Relaxed point defects in La11Al12O35 (Amm2)

Each is one defect in a periodic cell, named by the atoms that it adds and removes. Nearby atoms may have rearranged, and its site needn't be the most stable one. Unless it was free, the lattice is the bulk crystal's, which may come from another functional.

One O vacancy (Al24La22O69), relaxed in r2SCAN:
115
Lattice="0 0 -10.6897 0 -10.6992 0 -11.383 0 0" pbc="T T T"
Al -9.514 -8.034 -10.666
Al -9.514 -2.687 -10.666
Al -1.826 -8.092 -10.594
O -11.367 -7.957 -10.614
Al -5.67 -8.034 -10.639
La -11.368 -5.361 -10.565
La -7.577 -5.361 -10.571
La -3.745 -5.361 -10.596
O -11.367 -2.765 -10.614
Al -5.67 -2.688 -10.639
Al -1.826 -2.629 -10.594
La -3.61 -0.011 -10.629
O -3.775 -8.068 -10.535
O -3.776 -2.654 -10.535
O -5.9 -9.411 -9.255
O -9.334 -9.263 -9.277
O -9.409 -6.669 -9.33
O -5.722 -6.702 -9.292
O -1.891 -6.69 -9.297
O -9.409 -4.052 -9.33
O -5.722 -4.019 -9.291
O -1.891 -4.031 -9.298
O -9.333 -1.458 -9.277
O -5.9 -1.31 -9.256
O -1.869 -9.328 -9.207
O -1.869 -1.394 -9.207
Al -9.665 -0.011 -8.397
O -11.364 -5.361 -8.065
O -3.764 -0.011 -8.069
La -7.542 -7.987 -7.97
La -0.064 -7.919 -7.976
O -3.785 -5.361 -8.007
La -0.064 -2.802 -7.976
La -7.541 -2.735 -7.97
Al -5.545 -0.011 -7.958
Al -1.816 -0.011 -7.975
La -3.725 -8.037 -7.947
Al -9.497 -5.361 -7.926
O -7.562 -5.361 -7.88
Al -5.654 -5.361 -7.949
Al -1.863 -5.361 -7.92
La -3.725 -2.685 -7.947
O -11.252 -0.011 -7.692
O -8.309 -0.011 -7.291
O -9.431 -6.849 -6.72
O -1.963 -6.747 -6.672
O -1.963 -3.974 -6.673
O -9.43 -3.873 -6.72
O -5.651 -9.393 -6.638
O -1.957 -9.389 -6.599
O -5.639 -6.697 -6.614
O -5.639 -4.025 -6.613
O -5.651 -1.329 -6.639
O -1.957 -1.333 -6.598
O -11.285 -8.228 -5.459
O -11.285 -2.493 -5.459
O -7.633 -8.087 -5.395
O -7.633 -2.634 -5.395
Al -5.669 -8.029 -5.289
Al -1.796 -7.982 -5.276
La -7.534 -5.361 -5.322
La -3.682 -5.361 -5.34
Al -5.669 -2.693 -5.289
Al -1.796 -2.739 -5.276
La -3.696 -0.011 -5.275
O -3.77 -7.996 -5.192
Al -9.531 -7.83 -5.165
Al -9.531 -2.891 -5.165
O -3.77 -2.725 -5.192
La -0.068 -0.011 -5.194
La -7.482 -0.011 -5.148
O -9.447 -9.393 -4.074
O -9.447 -1.329 -4.074
O -1.842 -9.379 -3.954
O -5.81 -6.691 -3.969
O -5.81 -4.03 -3.968
O -1.842 -1.342 -3.954
O -5.689 -9.355 -3.931
O -1.758 -6.734 -3.875
O -1.758 -3.988 -3.876
O -5.689 -1.366 -3.932
O -9.401 -6.671 -3.849
O -9.401 -4.051 -3.849
O -3.805 -5.361 -2.77
Al -2.022 -5.361 -2.686
O -11.356 -0.011 -2.668
O -3.763 -0.011 -2.674
La -3.755 -8.05 -2.625
La -7.545 -8.046 -2.601
Al -9.288 -5.361 -2.6
Al -5.662 -5.361 -2.614
La -7.545 -2.676 -2.601
La -3.755 -2.671 -2.625
Al -9.492 -0.011 -2.598
O -7.549 -0.011 -2.58
Al -5.624 -0.011 -2.593
Al -1.858 -0.011 -2.565
La -0.011 -8.177 -2.494
La -0.011 -2.545 -2.494
O -7.516 -5.361 -2.421
O -9.394 -9.297 -1.38
O -9.394 -1.424 -1.379
O -5.636 -9.387 -1.256
O -1.976 -9.318 -1.316
O -5.534 -6.709 -1.291
O -9.684 -6.635 -1.337
O -1.815 -6.642 -1.315
O -9.684 -4.086 -1.337
O -1.815 -4.08 -1.315
O -5.534 -4.014 -1.291
O -1.976 -1.403 -1.316
O -5.636 -1.335 -1.257
O -7.577 -7.942 -0.087
O -7.577 -2.779 -0.087
La -7.562 -0.011 -0.077
